Relaxed structures from a DFT study of an adlayer of CHC on Al/Sc-terminated Al3Sc(111)

They can include metastable forms and reference structures, such as a clean host or a free molecule. Learned potentials proposed many of the starting structures, and made any amorphous part.

A slab (Al48C24H12Sc16), relaxed in rev-vdW-DF2 with the first 32 atoms held:
100
Lattice="11.5808 0 0 -5.7904 10.0292 0 0 0 25" pbc="T T F"
Sc 0 0 6
Al 2.895 0 6
Sc 5.79 0 6
Al 8.686 0 6
Al -1.448 2.507 6
Al 1.448 2.507 6
Al 4.343 2.507 6
Al 7.238 2.507 6
Sc -2.895 5.015 6
Al 0 5.015 6
Sc 2.895 5.015 6
Al 5.79 5.015 6
Al -4.343 7.522 6
Al -1.448 7.522 6
Al 1.448 7.522 6
Al 4.343 7.522 6
Al 1.448 0.836 8.364
Al 4.343 0.836 8.364
Al 7.238 0.836 8.364
Al 10.133 0.836 8.364
Sc 0 3.343 8.364
Al 2.895 3.343 8.364
Sc 5.79 3.343 8.364
Al 8.686 3.343 8.364
Al -1.448 5.85 8.364
Al 1.448 5.85 8.364
Al 4.343 5.85 8.364
Al 7.238 5.85 8.364
Sc -2.895 8.358 8.364
Al 0 8.358 8.364
Sc 2.895 8.358 8.364
Al 5.79 8.358 8.364
Al 1.525 4.264 10.628
Al 7.32 4.256 10.638
Al -1.371 9.278 10.628
Al 4.424 9.27 10.638
Al -0.029 1.651 10.728
Al 5.763 1.655 10.702
Al -1.411 4.149 10.725
Al 4.364 4.175 10.729
Al -2.924 6.666 10.728
Al 2.868 6.669 10.703
Al -4.306 9.163 10.725
Al 1.469 9.189 10.728
Sc 2.837 1.671 10.941
Sc -0.058 6.685 10.941
Sc 8.638 1.671 10.972
Sc 5.743 6.686 10.972
Al 1.264 3.207 12.941
Al 7.024 3.196 12.95
Al -1.631 8.222 12.941
Al 4.13 8.21 12.95
Al 4.475 2.669 13.025
Al 1.58 7.684 13.025
Al -1.284 2.556 13.143
Al -4.178 7.571 13.143
Sc 0.62 0.217 13.217
Sc -2.275 5.232 13.218
Sc 6.357 0.298 13.262
Sc 3.462 5.313 13.262
C 8.327 1.747 13.48
C 2.611 1.753 13.453
C -0.284 6.768 13.453
C 5.432 6.761 13.48
C 2.89 3.11 14.176
C 8.668 3.103 14.175
C -0.005 8.125 14.176
C 5.773 8.118 14.175
Al 9.196 0.232 14.489
Al 6.3 5.247 14.49
Al 3.393 0.253 14.555
Al 0.498 5.267 14.556
C -0.64 1.344 14.829
C -3.536 6.357 14.831
C 5.097 1.041 15.184
C 2.202 6.055 15.185
H 2.835 3.138 15.279
H 8.606 3.153 15.278
H -0.059 8.154 15.279
H 5.712 8.168 15.278
C 6.138 1.341 15.771
C 0.125 1.384 15.802
C -2.767 6.401 15.801
C 3.244 6.357 15.769
C -0.28 4.601 16.21
C -3.175 9.617 16.211
H 6.992 1.669 16.333
C 5.85 4.68 16.289
H 4.098 6.686 16.331
C 2.957 9.696 16.289
H 0.793 1.444 16.641
H -2.096 6.465 16.637
C -0.735 4.163 17.257
C -3.628 9.178 17.259
C 5.558 4.285 17.407
C 2.667 9.302 17.409
H -1.148 3.766 18.165
H -4.04 8.782 18.166
H 5.286 3.925 18.381
H 2.396 8.943 18.383
